Relaxed structures from a DFT study of the reaction O-H* + MoO2Cl2 → O-MoO2Cl* + HCl (first ligand exchange) on hydroxylated anatase TiO2(001), with 4.7 terminal OH per nm²

They can include metastable forms and reference structures, such as a clean host or a free molecule. Learned potentials proposed many of the starting structures, and made any amorphous part.

A slab (Cl2H12MoO80Ti36), relaxed in r2SCAN+rVV10 with the first 63 atoms held:
131
Lattice="11.3252 0 0 0 11.3252 0 0 0 27.5" pbc="T T F"
H 8.209 0.358 6
H 1.219 0.565 6.51
H 5.074 3.08 6.616
O 7.602 0.597 6.709
H 11.316 2.146 6.725
O 0.296 0.587 6.818
O 3.492 0.589 6.821
H 3.692 1.567 6.768
H 7.426 2.144 6.76
O 11.254 3.138 6.788
O 4.137 3.077 6.883
O 7.269 3.125 6.881
O 0.017 5.879 7.621
O 3.733 5.895 7.627
O 7.56 5.909 7.598
O 11.28 9.149 7.622
O 3.805 9.166 7.598
O 7.571 9.197 7.658
Ti 11.31 4.165 8.206
Ti 3.755 10.856 8.22
Ti 7.536 10.867 8.233
Ti 3.772 4.221 8.28
Ti 7.527 4.213 8.252
Ti 11.322 10.812 8.269
Ti -0.001 7.499 8.414
Ti 3.772 7.538 8.405
Ti 7.549 7.511 8.417
O 5.666 11.151 8.643
O 1.909 3.917 8.657
O 9.411 4.004 8.693
O 9.453 11.131 8.65
O 5.644 4.198 8.778
O 5.663 7.532 8.775
O 9.434 7.519 8.785
O 1.884 7.566 8.78
O 1.871 10.9 8.752
O 3.765 3.738 10.233
O 7.541 3.722 10.218
O 11.323 3.737 10.187
O 7.551 11.246 10.197
O 11.315 11.25 10.237
O 3.781 11.277 10.204
O 3.774 7.502 10.328
O 7.546 7.479 10.333
O 11.324 7.494 10.337
Ti 1.874 3.714 10.639
Ti 9.431 3.734 10.633
Ti 5.655 11.305 10.639
Ti 9.438 11.298 10.65
Ti 5.659 3.75 10.664
Ti 1.887 7.501 10.727
Ti 5.658 7.518 10.728
Ti 9.437 7.509 10.728
Ti 1.89 11.271 10.658
O 1.876 1.839 11.058
O 5.665 1.846 11.059
O 9.434 1.844 11.06
O 1.883 5.615 11.093
O 5.657 5.631 11.125
O 9.435 5.617 11.103
O 1.894 9.389 11.119
O 5.66 9.404 11.093
O 9.427 9.398 11.096
O 1.884 11.29 12.649
O 5.656 11.284 12.602
O 9.442 11.3 12.644
O 1.874 3.72 12.672
O 5.651 3.726 12.694
O 9.442 3.732 12.681
O 1.891 7.498 12.696
O 5.654 7.514 12.699
O 9.409 7.522 12.66
Ti 1.885 9.405 13.041
Ti 5.657 9.408 13.033
Ti 9.424 9.424 13.028
Ti 1.895 1.84 13.113
Ti 5.661 1.826 13.081
Ti 9.444 1.876 13.106
Ti 1.879 5.584 13.11
Ti 5.65 5.587 13.128
Ti 9.413 5.621 13.093
O 3.771 9.427 13.432
O 7.542 9.423 13.431
O 11.317 9.397 13.423
O 3.779 1.847 13.525
O 7.564 1.831 13.511
O 11.316 5.63 13.518
O -0.001 1.825 13.563
O 3.758 5.628 13.57
O 7.527 5.598 13.555
O 5.683 1.388 14.958
O 9.428 6.091 14.97
O 1.879 9.433 14.986
O 5.656 9.42 14.984
O 9.432 9.371 14.977
O 1.91 1.611 15.061
O 9.423 1.738 15.103
O 1.849 5.774 15.106
O 5.647 5.778 15.125
Ti 11.315 9.413 15.338
Ti 3.77 9.405 15.352
Ti 7.543 9.396 15.358
Ti 0.014 1.438 15.533
Ti 3.804 1.376 15.504
Ti 7.553 1.39 15.475
Ti 3.766 6.038 15.541
Ti 7.555 6.076 15.526
Ti 11.3 6.106 15.461
O 3.737 7.727 16.097
O 0.037 7.772 16.125
O 7.605 11.048 16.13
O 11.279 11.076 16.096
O 7.5 7.769 16.154
O 3.768 11.016 16.163
O 10.889 4.951 16.831
O 4.111 2.465 16.862
O 7.16 2.537 16.858
H 3.982 3.459 16.944
H 11.239 3.476 16.909
O 7.886 5.001 16.902
O 0.115 2.489 17.007
H 7.637 4.034 16.977
O 3.7 4.969 17.019
H 6.225 2.52 17.136
H 9.951 4.97 17.111
H 2.967 4.902 17.663
Cl 1.739 0.585 18.704
O 1.797 3.916 18.68
Mo 0.921 2.612 19.319
Cl 10.024 3.07 19.537
O 1.345 2.594 20.937

A slab (Cl2H12MoO80Ti36), relaxed in r2SCAN+rVV10 with the first 63 atoms held:
131
Lattice="11.3252 0 0 0 11.3252 0 0 0 27.5" pbc="T T F"
H 8.209 0.358 6
H 1.219 0.565 6.51
H 5.074 3.08 6.616
O 7.602 0.597 6.709
H 11.316 2.146 6.725
O 0.296 0.587 6.818
O 3.492 0.589 6.821
H 3.692 1.567 6.768
H 7.426 2.144 6.76
O 11.254 3.138 6.788
O 4.137 3.077 6.883
O 7.269 3.125 6.881
O 0.017 5.879 7.621
O 3.733 5.895 7.627
O 7.56 5.909 7.598
O 11.28 9.149 7.622
O 3.805 9.166 7.598
O 7.571 9.197 7.658
Ti 11.31 4.165 8.206
Ti 3.755 10.856 8.22
Ti 7.536 10.867 8.233
Ti 3.772 4.221 8.28
Ti 7.527 4.213 8.252
Ti 11.322 10.812 8.269
Ti -0.001 7.499 8.414
Ti 3.772 7.538 8.405
Ti 7.549 7.511 8.417
O 5.666 11.151 8.643
O 1.909 3.917 8.657
O 9.411 4.004 8.693
O 9.453 11.131 8.65
O 5.644 4.198 8.778
O 5.663 7.532 8.775
O 9.434 7.519 8.785
O 1.884 7.566 8.78
O 1.871 10.9 8.752
O 3.765 3.738 10.233
O 7.541 3.722 10.218
O 11.323 3.737 10.187
O 7.551 11.246 10.197
O 11.315 11.25 10.237
O 3.781 11.277 10.204
O 3.774 7.502 10.328
O 7.546 7.479 10.333
O 11.324 7.494 10.337
Ti 1.874 3.714 10.639
Ti 9.431 3.734 10.633
Ti 5.655 11.305 10.639
Ti 9.438 11.298 10.65
Ti 5.659 3.75 10.664
Ti 1.887 7.501 10.727
Ti 5.658 7.518 10.728
Ti 9.437 7.509 10.728
Ti 1.89 11.271 10.658
O 1.876 1.839 11.058
O 5.665 1.846 11.059
O 9.434 1.844 11.06
O 1.883 5.615 11.093
O 5.657 5.631 11.125
O 9.435 5.617 11.103
O 1.894 9.389 11.119
O 5.66 9.404 11.093
O 9.427 9.398 11.096
O 5.657 11.282 12.599
O 9.439 11.301 12.643
O 1.873 3.72 12.672
O 5.648 3.726 12.694
O 9.449 3.732 12.681
O 1.888 7.498 12.698
O 5.657 7.513 12.699
O 9.413 7.523 12.661
O 1.895 11.291 12.65
Ti 1.89 9.406 13.042
Ti 5.66 9.408 13.034
Ti 9.426 9.424 13.029
Ti 1.907 1.843 13.112
Ti 5.664 1.824 13.078
Ti 9.442 1.876 13.102
Ti 1.876 5.586 13.113
Ti 5.648 5.587 13.129
Ti 9.413 5.621 13.094
O 3.774 9.422 13.434
O 7.545 9.423 13.432
O 11.321 9.404 13.424
O 3.782 1.849 13.53
O 7.565 1.836 13.506
O 11.315 5.63 13.524
O 0.005 1.813 13.557
O 3.755 5.629 13.572
O 7.527 5.597 13.554
O 5.688 1.358 14.945
O 9.427 6.093 14.97
O 1.881 9.44 14.986
O 5.66 9.419 14.984
O 9.436 9.376 14.978
O 1.915 1.637 15.068
O 9.426 1.742 15.096
O 1.843 5.771 15.112
O 5.646 5.78 15.125
Ti 11.32 9.423 15.337
Ti 3.774 9.405 15.356
Ti 7.546 9.397 15.36
Ti 0.017 1.448 15.512
Ti 3.81 1.379 15.514
Ti 7.55 1.388 15.471
Ti 3.761 6.038 15.543
Ti 7.552 6.077 15.525
Ti 11.296 6.109 15.47
O 3.737 7.729 16.099
O 0.039 7.778 16.117
O 7.611 11.047 16.131
O 11.284 11.095 16.089
O 7.504 7.768 16.156
O 3.778 11.019 16.161
O 4.2 2.483 16.843
O 7.142 2.545 16.833
H 4.052 3.474 16.922
H 11.183 3.535 16.924
O 7.891 5.001 16.901
O 10.857 4.979 16.863
O 0.087 2.543 16.977
H 7.631 4.036 16.971
O 3.693 4.964 17.009
H 6.196 2.532 17.089
H 9.909 5.01 17.11
H 2.935 4.791 17.61
O 1.84 0.982 18.183
O 1.849 3.754 18.552
Mo 1.115 2.276 18.98
Cl 10.216 2.212 19.568
Cl 1.849 1.992 21.102

A slab (Cl2H12MoO80Ti36), relaxed in r2SCAN+rVV10 with the first 63 atoms held:
131
Lattice="11.3252 0 0 0 11.3252 0 0 0 27.5" pbc="T T F"
H 8.209 0.358 6
H 1.219 0.565 6.51
H 5.074 3.08 6.616
O 7.602 0.597 6.709
H 11.316 2.146 6.725
O 0.296 0.587 6.818
O 3.492 0.589 6.821
H 3.692 1.567 6.768
H 7.426 2.144 6.76
O 11.254 3.138 6.788
O 4.137 3.077 6.883
O 7.269 3.125 6.881
O 0.017 5.879 7.621
O 3.733 5.895 7.627
O 7.56 5.909 7.598
O 11.28 9.149 7.622
O 3.805 9.166 7.598
O 7.571 9.197 7.658
Ti 11.31 4.165 8.206
Ti 3.755 10.856 8.22
Ti 7.536 10.867 8.233
Ti 3.772 4.221 8.28
Ti 7.527 4.213 8.252
Ti 11.322 10.812 8.269
Ti -0.001 7.499 8.414
Ti 3.772 7.538 8.405
Ti 7.549 7.511 8.417
O 5.666 11.151 8.643
O 1.909 3.917 8.657
O 9.411 4.004 8.693
O 9.453 11.131 8.65
O 5.644 4.198 8.778
O 5.663 7.532 8.775
O 9.434 7.519 8.785
O 1.884 7.566 8.78
O 1.871 10.9 8.752
O 3.765 3.738 10.233
O 7.541 3.722 10.218
O 11.323 3.737 10.187
O 7.551 11.246 10.197
O 11.315 11.25 10.237
O 3.781 11.277 10.204
O 3.774 7.502 10.328
O 7.546 7.479 10.333
O 11.324 7.494 10.337
Ti 1.874 3.714 10.639
Ti 9.431 3.734 10.633
Ti 5.655 11.305 10.639
Ti 9.438 11.298 10.65
Ti 5.659 3.75 10.664
Ti 1.887 7.501 10.727
Ti 5.658 7.518 10.728
Ti 9.437 7.509 10.728
Ti 1.89 11.271 10.658
O 1.876 1.839 11.058
O 5.665 1.846 11.059
O 9.434 1.844 11.06
O 1.883 5.615 11.093
O 5.657 5.631 11.125
O 9.435 5.617 11.103
O 1.894 9.389 11.119
O 5.66 9.404 11.093
O 9.427 9.398 11.096
O 5.641 11.294 12.622
O 9.441 11.289 12.624
O 1.878 3.723 12.673
O 5.666 3.726 12.692
O 9.426 3.723 12.681
O 1.888 7.511 12.671
O 5.655 7.519 12.695
O 9.43 7.506 12.693
O 1.886 11.294 12.655
Ti 1.884 9.414 13.039
Ti 5.647 9.414 13.028
Ti 9.436 9.409 13.026
Ti 5.646 1.841 13.097
Ti 9.431 1.85 13.085
Ti 1.884 1.86 13.106
Ti 1.885 5.612 13.1
Ti 5.656 5.595 13.123
Ti 9.442 5.589 13.127
O 3.767 9.418 13.433
O 7.542 9.423 13.413
O 11.32 9.391 13.426
O 3.764 1.835 13.55
O 7.548 1.807 13.501
O 11.32 1.814 13.527
O 3.779 5.614 13.535
O 11.32 5.605 13.544
O 7.541 5.632 13.575
O 5.68 1.571 15.034
O 9.424 1.595 15.036
O 1.897 6.026 14.994
O 1.877 9.41 14.992
O 5.659 9.426 14.977
O 9.428 9.441 14.971
O 1.861 1.7 15.09
O 5.637 5.795 15.114
O 9.444 5.783 15.092
Ti 7.542 9.398 15.323
Ti 11.317 9.401 15.346
Ti 3.766 9.428 15.356
Ti 0.003 1.416 15.498
Ti 3.779 1.432 15.543
Ti 7.551 1.367 15.467
Ti 7.553 6.047 15.534
Ti 0.014 6.077 15.523
Ti 3.769 6.098 15.505
O 7.567 7.741 16.078
O 3.792 7.777 16.125
O 11.28 7.779 16.137
O 7.539 11.036 16.127
O 3.755 11.055 16.148
O 11.313 11.073 16.109
O 7.605 2.481 16.924
H 7.703 4.045 16.932
O 0.286 5.034 16.925
O 3.433 4.996 16.934
O 3.891 2.462 16.952
O 11.129 2.519 16.968
H 0.122 4.05 17.008
O 7.559 5.032 17.041
H 3.812 3.45 17.054
H 2.51 5.017 17.244
H 10.322 2.434 17.496
H 6.91 2.462 17.609
Cl 5.872 6.922 18.697
O 6.182 3.625 18.99
Mo 6.964 5.062 19.421
Cl 9.229 4.785 19.471
O 6.674 5.205 21.062

A slab (Cl2H12MoO80Ti36), relaxed in r2SCAN+rVV10 with the first 63 atoms held:
131
Lattice="11.3252 0 0 0 11.3252 0 0 0 27.5" pbc="T T F"
H 8.209 0.358 6
H 1.219 0.565 6.51
H 5.074 3.08 6.616
O 7.602 0.597 6.709
H 11.316 2.146 6.725
O 0.296 0.587 6.818
O 3.492 0.589 6.821
H 3.692 1.567 6.768
H 7.426 2.144 6.76
O 11.254 3.138 6.788
O 4.137 3.077 6.883
O 7.269 3.125 6.881
O 0.017 5.879 7.621
O 3.733 5.895 7.627
O 7.56 5.909 7.598
O 11.28 9.149 7.622
O 3.805 9.166 7.598
O 7.571 9.197 7.658
Ti 11.31 4.165 8.206
Ti 3.755 10.856 8.22
Ti 7.536 10.867 8.233
Ti 3.772 4.221 8.28
Ti 7.527 4.213 8.252
Ti 11.322 10.812 8.269
Ti -0.001 7.499 8.414
Ti 3.772 7.538 8.405
Ti 7.549 7.511 8.417
O 9.453 11.131 8.65
O 5.666 11.151 8.643
O 1.91 3.917 8.657
O 9.411 4.004 8.693
O 5.644 4.198 8.778
O 5.663 7.532 8.775
O 9.434 7.519 8.785
O 1.884 7.566 8.78
O 1.871 10.9 8.752
O 3.765 3.738 10.233
O 7.541 3.722 10.218
O 11.323 3.737 10.187
O 7.551 11.246 10.197
O 11.315 11.25 10.237
O 3.781 11.277 10.204
O 3.774 7.502 10.328
O 7.546 7.479 10.333
O 11.324 7.494 10.337
Ti 1.874 3.714 10.639
Ti 9.431 3.734 10.633
Ti 5.655 11.305 10.639
Ti 9.438 11.298 10.65
Ti 5.659 3.75 10.664
Ti 1.887 7.501 10.727
Ti 5.658 7.518 10.728
Ti 9.437 7.51 10.728
Ti 1.89 11.271 10.658
O 1.876 1.839 11.058
O 5.665 1.846 11.06
O 9.434 1.844 11.06
O 1.883 5.615 11.093
O 5.657 5.632 11.125
O 9.435 5.617 11.103
O 1.894 9.389 11.119
O 5.66 9.404 11.093
O 9.427 9.398 11.096
O 5.662 11.293 12.627
O 9.432 11.292 12.635
O 1.885 3.715 12.672
O 5.655 3.722 12.692
O 9.431 3.722 12.679
O 1.881 7.503 12.684
O 5.66 7.522 12.689
O 9.432 7.512 12.682
O 1.877 11.286 12.65
Ti 1.872 9.406 13.036
Ti 5.665 9.416 13.027
Ti 9.431 9.415 13.029
Ti 5.666 1.849 13.096
Ti 1.869 1.85 13.1
Ti 9.43 1.865 13.094
Ti 1.874 5.598 13.111
Ti 5.672 5.602 13.119
Ti 9.436 5.604 13.122
O 3.769 9.394 13.427
O 7.545 9.386 13.429
O 11.317 9.377 13.431
O 3.77 1.795 13.53
O 7.549 1.807 13.526
O 11.317 1.809 13.53
O -0.001 5.588 13.549
O 3.772 5.609 13.537
O 7.543 5.599 13.555
O 1.896 5.926 15.041
O 9.437 5.938 15.039
O 1.884 9.448 14.988
O 5.652 9.468 14.98
O 9.43 9.467 14.983
O 1.887 1.695 15.068
O 5.656 1.666 15.055
O 9.429 1.71 15.075
O 5.645 5.895 15.061
Ti 3.768 9.425 15.327
Ti 7.544 9.416 15.35
Ti 11.315 9.412 15.353
Ti 3.771 1.431 15.489
Ti 7.554 1.432 15.519
Ti 11.309 1.435 15.522
Ti 3.775 6.103 15.477
Ti 7.553 6.085 15.535
Ti 11.32 6.086 15.528
O 0 7.804 16.146
O 3.766 7.778 16.104
O 7.532 7.808 16.14
O 0.009 11.094 16.112
O 3.754 11.099 16.097
O 7.535 11.096 16.119
O 0.021 5.034 16.919
O 3.758 4.962 16.923
O 7.571 5.04 16.928
O 0.005 2.476 17.022
O 3.824 2.457 17.048
O 7.492 2.483 17.018
H 3.85 3.474 16.971
H 7.575 4.048 17.049
H 11.307 4.042 17.045
H 0.561 2.105 17.74
H 6.924 2.154 17.739
H 3.265 5.143 17.737
O 1.909 1.259 18.555
Cl 5.428 0.922 18.92
Mo 3.336 1.974 19.136
O 3.122 3.642 19.275
Cl 3.268 1.352 21.316

A slab (H12O78Ti36), relaxed in r2SCAN+rVV10 with the first 63 atoms held:
126
Lattice="11.3252 0 0 0 11.3252 0 0 0 27.5" pbc="T T F"
H 8.209 0.358 6
H 1.219 0.565 6.51
H 5.074 3.08 6.616
O 7.602 0.597 6.709
H 11.316 2.146 6.725
O 0.296 0.587 6.818
O 3.492 0.589 6.821
H 3.692 1.567 6.768
H 7.426 2.144 6.76
O 11.254 3.138 6.788
O 4.137 3.077 6.883
O 7.269 3.125 6.881
O 0.017 5.879 7.621
O 3.733 5.895 7.627
O 7.56 5.909 7.598
O 11.28 9.149 7.622
O 3.805 9.166 7.598
O 7.571 9.197 7.658
Ti 11.31 4.165 8.206
Ti 3.755 10.856 8.22
Ti 7.536 10.867 8.233
Ti 3.772 4.221 8.28
Ti 7.527 4.213 8.252
Ti 11.322 10.812 8.269
Ti -0.001 7.499 8.414
Ti 3.772 7.538 8.405
Ti 7.549 7.511 8.417
O 9.453 11.131 8.65
O 5.666 11.151 8.643
O 1.91 3.917 8.657
O 9.411 4.004 8.693
O 5.644 4.198 8.778
O 5.663 7.532 8.775
O 9.434 7.519 8.785
O 1.884 7.566 8.78
O 1.871 10.9 8.752
O 3.765 3.738 10.233
O 7.541 3.722 10.218
O 11.323 3.737 10.187
O 7.551 11.246 10.197
O 11.315 11.25 10.237
O 3.781 11.277 10.204
O 3.774 7.502 10.328
O 7.546 7.479 10.333
O 11.324 7.494 10.337
Ti 1.874 3.714 10.639
Ti 9.431 3.734 10.633
Ti 5.655 11.305 10.639
Ti 9.438 11.298 10.65
Ti 5.659 3.75 10.664
Ti 1.887 7.501 10.727
Ti 5.658 7.518 10.728
Ti 9.437 7.51 10.728
Ti 1.89 11.271 10.658
O 1.876 1.839 11.058
O 5.665 1.846 11.06
O 9.434 1.844 11.06
O 1.883 5.615 11.093
O 5.657 5.632 11.125
O 9.435 5.617 11.103
O 1.894 9.389 11.119
O 5.66 9.404 11.093
O 9.427 9.398 11.096
O 5.646 11.288 12.608
O 9.439 11.295 12.636
O 1.871 3.72 12.672
O 5.666 3.722 12.694
O 9.432 3.723 12.68
O 1.887 7.512 12.671
O 5.658 7.517 12.699
O 9.429 7.508 12.687
O 1.884 11.294 12.656
Ti 1.885 9.413 13.039
Ti 5.655 9.409 13.03
Ti 9.429 9.413 13.028
Ti 5.653 1.83 13.084
Ti 1.885 1.86 13.107
Ti 9.43 1.863 13.096
Ti 1.882 5.612 13.096
Ti 5.667 5.589 13.126
Ti 9.433 5.6 13.126
O 3.769 9.41 13.435
O 7.543 9.407 13.421
O 11.321 9.381 13.426
O 3.762 1.841 13.536
O 7.553 1.809 13.508
O 11.315 1.806 13.549
O 3.776 5.613 13.53
O 11.323 5.596 13.541
O 7.542 5.616 13.575
O 5.67 1.452 14.984
O 1.895 6.038 14.99
O 1.878 9.43 14.993
O 9.432 9.428 14.973
O 5.659 9.473 14.979
O 1.878 1.712 15.093
O 9.415 1.701 15.092
O 5.632 5.796 15.113
O 9.453 5.872 15.067
Ti 7.543 9.401 15.344
Ti 11.317 9.403 15.34
Ti 3.771 9.435 15.355
Ti 0.003 1.432 15.517
Ti 3.787 1.422 15.521
Ti 7.544 1.384 15.478
Ti 0.01 6.092 15.508
Ti 3.77 6.104 15.482
Ti 7.557 6.056 15.557
O 3.804 7.783 16.118
O 7.529 7.775 16.127
O 11.304 7.795 16.144
O 7.589 11.051 16.139
O 11.296 11.094 16.102
O 3.735 11.063 16.161
O 4.059 2.492 16.91
O 7.221 2.496 16.912
O 0.243 5.025 16.9
O 3.423 4.976 16.901
O 11.284 2.483 17.042
H 3.854 3.47 16.976
H 0.097 4.044 17.018
H 7.551 4.055 17.043
O 7.615 5.046 16.989
H 6.291 2.483 17.201
H 2.489 4.983 17.176
H 10.796 2.178 17.815

A slab (ClH11MoO80Ti36), relaxed in r2SCAN+rVV10 with the first 63 atoms held:
129
Lattice="11.3252 0 0 0 11.3252 0 0 0 27.5" pbc="T T F"
H 8.209 0.358 6
H 1.219 0.565 6.51
H 5.074 3.08 6.616
O 7.602 0.597 6.709
H 11.316 2.146 6.725
O 0.296 0.587 6.818
O 3.492 0.589 6.821
H 3.692 1.567 6.768
H 7.426 2.144 6.76
O 11.254 3.138 6.788
O 4.137 3.077 6.883
O 7.269 3.125 6.881
O 0.017 5.879 7.621
O 3.733 5.895 7.627
O 7.56 5.909 7.598
O 11.28 9.149 7.622
O 3.805 9.166 7.598
O 7.571 9.197 7.658
Ti 11.31 4.165 8.206
Ti 3.755 10.856 8.22
Ti 7.536 10.867 8.233
Ti 3.772 4.221 8.28
Ti 7.527 4.213 8.252
Ti 11.322 10.812 8.269
Ti -0.001 7.499 8.414
Ti 3.772 7.538 8.405
Ti 7.549 7.511 8.417
O 5.666 11.151 8.643
O 1.909 3.917 8.657
O 9.411 4.004 8.693
O 9.453 11.131 8.65
O 5.644 4.198 8.778
O 5.663 7.532 8.775
O 9.434 7.519 8.785
O 1.884 7.566 8.78
O 1.871 10.9 8.752
O 3.765 3.738 10.233
O 7.541 3.722 10.218
O 11.323 3.737 10.187
O 7.551 11.246 10.197
O 11.315 11.25 10.237
O 3.781 11.277 10.204
O 3.774 7.502 10.328
O 7.546 7.479 10.333
O 11.324 7.494 10.337
Ti 1.874 3.714 10.639
Ti 9.431 3.734 10.633
Ti 5.655 11.305 10.639
Ti 9.438 11.298 10.65
Ti 5.659 3.75 10.664
Ti 1.887 7.501 10.727
Ti 5.658 7.518 10.728
Ti 9.437 7.509 10.728
Ti 1.89 11.271 10.658
O 1.876 1.839 11.058
O 5.665 1.846 11.059
O 9.434 1.844 11.06
O 1.883 5.615 11.093
O 5.657 5.631 11.125
O 9.435 5.617 11.103
O 1.894 9.389 11.119
O 5.66 9.404 11.093
O 9.427 9.398 11.096
O 5.654 11.286 12.604
O 9.419 11.297 12.637
O 1.86 3.721 12.684
O 5.656 3.725 12.696
O 9.453 3.727 12.673
O 1.911 7.507 12.689
O 5.657 7.521 12.692
O 9.413 7.512 12.683
O 1.903 11.293 12.652
Ti 1.9 9.411 13.035
Ti 5.661 9.41 13.028
Ti 9.422 9.418 13.022
Ti 1.875 1.845 13.115
Ti 5.656 1.83 13.081
Ti 9.44 1.869 13.095
Ti 1.88 5.607 13.111
Ti 5.67 5.595 13.122
Ti 9.44 5.603 13.109
O -0.001 9.408 13.393
O 3.78 9.429 13.433
O 7.542 9.415 13.425
O 3.764 1.836 13.536
O 7.554 1.82 13.507
O 11.313 1.778 13.543
O 3.77 5.637 13.546
O 0.001 5.677 13.518
O 7.544 5.624 13.557
O 5.673 1.411 14.97
O 1.887 9.421 14.98
O 5.662 9.427 14.99
O 9.437 9.399 14.966
O 1.89 1.705 15.106
O 9.404 1.782 15.097
O 1.891 5.802 15.097
O 5.648 5.817 15.091
O 9.445 5.795 15.058
Ti 7.549 9.387 15.346
Ti 11.323 9.413 15.286
Ti 3.777 9.417 15.352
Ti 3.791 1.391 15.508
Ti 7.539 1.385 15.478
H 1.27 3.757 15.523
Ti 11.285 5.97 15.532
Ti 3.783 6.074 15.51
Ti 11.288 1.545 15.554
Ti 7.55 6.039 15.552
O 0.326 3.765 15.74
O 0.019 7.709 15.959
O 11.308 11.134 15.953
O 3.752 7.751 16.111
O 7.558 7.755 16.126
O 7.608 11.045 16.119
O 3.74 11.032 16.164
O 4.094 2.457 16.888
O 7.168 2.484 16.906
H 4.015 3.455 16.962
H 7.488 4.03 17.039
O 3.78 4.983 16.992
O 7.607 5.018 16.977
H 6.238 2.441 17.196
O 11.023 2.086 17.384
O 10.988 5.447 17.365
H 3.09 5.009 17.673
Mo 0.055 3.778 17.939
O 1.674 3.821 18.392
Cl 10.168 3.769 19.838

A slab (ClH11MoO80Ti36), relaxed in r2SCAN+rVV10 with the first 63 atoms held:
129
Lattice="11.3252 0 0 0 11.3252 0 0 0 27.5" pbc="T T F"
H 8.209 0.358 6
H 1.219 0.565 6.51
H 5.074 3.08 6.616
O 7.602 0.597 6.709
H 11.316 2.146 6.725
O 0.296 0.587 6.818
O 3.492 0.589 6.821
H 3.692 1.567 6.768
H 7.426 2.144 6.76
O 11.254 3.138 6.788
O 4.137 3.077 6.883
O 7.269 3.125 6.881
O 0.017 5.879 7.621
O 3.733 5.895 7.627
O 7.56 5.909 7.598
O 11.28 9.149 7.622
O 3.805 9.166 7.598
O 7.571 9.197 7.658
Ti 11.31 4.165 8.206
Ti 3.755 10.856 8.22
Ti 7.536 10.867 8.233
Ti 3.772 4.221 8.28
Ti 7.527 4.213 8.252
Ti 11.322 10.812 8.269
Ti -0.001 7.499 8.414
Ti 3.772 7.538 8.405
Ti 7.549 7.511 8.417
O 5.666 11.151 8.643
O 1.909 3.917 8.657
O 9.411 4.004 8.693
O 9.453 11.131 8.65
O 5.644 4.198 8.778
O 5.663 7.532 8.775
O 9.434 7.519 8.785
O 1.884 7.566 8.78
O 1.871 10.9 8.752
O 3.765 3.738 10.233
O 7.541 3.722 10.218
O 11.323 3.737 10.187
O 7.551 11.246 10.197
O 11.315 11.25 10.237
O 3.781 11.277 10.204
O 3.774 7.502 10.328
O 7.546 7.479 10.333
O 11.324 7.494 10.337
Ti 1.874 3.714 10.639
Ti 9.431 3.734 10.633
Ti 5.655 11.305 10.639
Ti 9.438 11.298 10.65
Ti 5.659 3.75 10.664
Ti 1.887 7.501 10.727
Ti 5.658 7.518 10.728
Ti 9.437 7.509 10.728
Ti 1.89 11.271 10.658
O 1.876 1.839 11.058
O 5.665 1.846 11.059
O 9.434 1.844 11.06
O 1.883 5.615 11.093
O 5.657 5.631 11.125
O 9.435 5.617 11.103
O 1.894 9.389 11.119
O 5.66 9.404 11.093
O 9.427 9.398 11.096
O 1.916 11.286 12.645
O 5.655 11.296 12.631
O 9.405 11.293 12.627
O 1.871 3.713 12.685
O 5.656 3.728 12.693
O 9.444 3.719 12.675
O 1.903 7.504 12.69
O 5.66 7.525 12.682
O 9.428 7.511 12.689
Ti 1.903 9.402 13.034
Ti 5.662 9.421 13.026
Ti 9.427 9.41 13.021
Ti 1.879 1.835 13.105
Ti 5.656 1.862 13.092
Ti 9.429 1.854 13.089
Ti 1.884 5.599 13.116
Ti 5.665 5.619 13.127
Ti 9.447 5.59 13.115
O 0.001 9.416 13.394
O 3.783 9.383 13.432
O 7.544 9.382 13.424
O 3.772 1.802 13.539
O 7.532 1.804 13.528
O 11.315 1.768 13.521
O 0.001 5.657 13.52
O 3.77 5.613 13.556
O 7.556 5.613 13.553
O 9.413 1.722 15.047
O 5.667 5.951 15.042
O 1.89 9.453 14.98
O 5.667 9.462 14.989
O 9.437 9.475 14.967
O 1.889 1.675 15.088
O 5.656 1.7 15.082
O 1.875 5.817 15.083
O 9.454 5.777 15.075
Ti 0.001 9.444 15.287
Ti 7.553 9.406 15.337
Ti 3.779 9.412 15.35
Ti 3.778 1.419 15.519
Ti 7.531 1.432 15.518
Ti 11.275 1.548 15.525
Ti 11.302 5.994 15.538
Ti 3.783 6.09 15.529
Ti 7.549 6.064 15.531
H 1.295 3.777 15.566
O 0.348 3.704 15.758
O 11.317 7.734 15.947
O 0.01 11.146 15.985
O 3.753 7.805 16.143
O 7.596 7.791 16.117
O 3.762 11.084 16.131
O 7.567 11.099 16.108
O 7.515 5.028 16.94
O 3.841 5.053 16.932
O 3.782 2.49 17.015
H 3.919 4.065 17.03
O 7.564 2.457 17.053
H 7.484 4.043 17.076
O 10.844 2.084 17.343
O 11.132 5.447 17.373
H 3.15 2.387 17.74
H 7.942 2.095 17.864
Mo 0.006 3.73 17.924
O 1.582 3.564 18.481
Cl 9.965 3.807 19.732
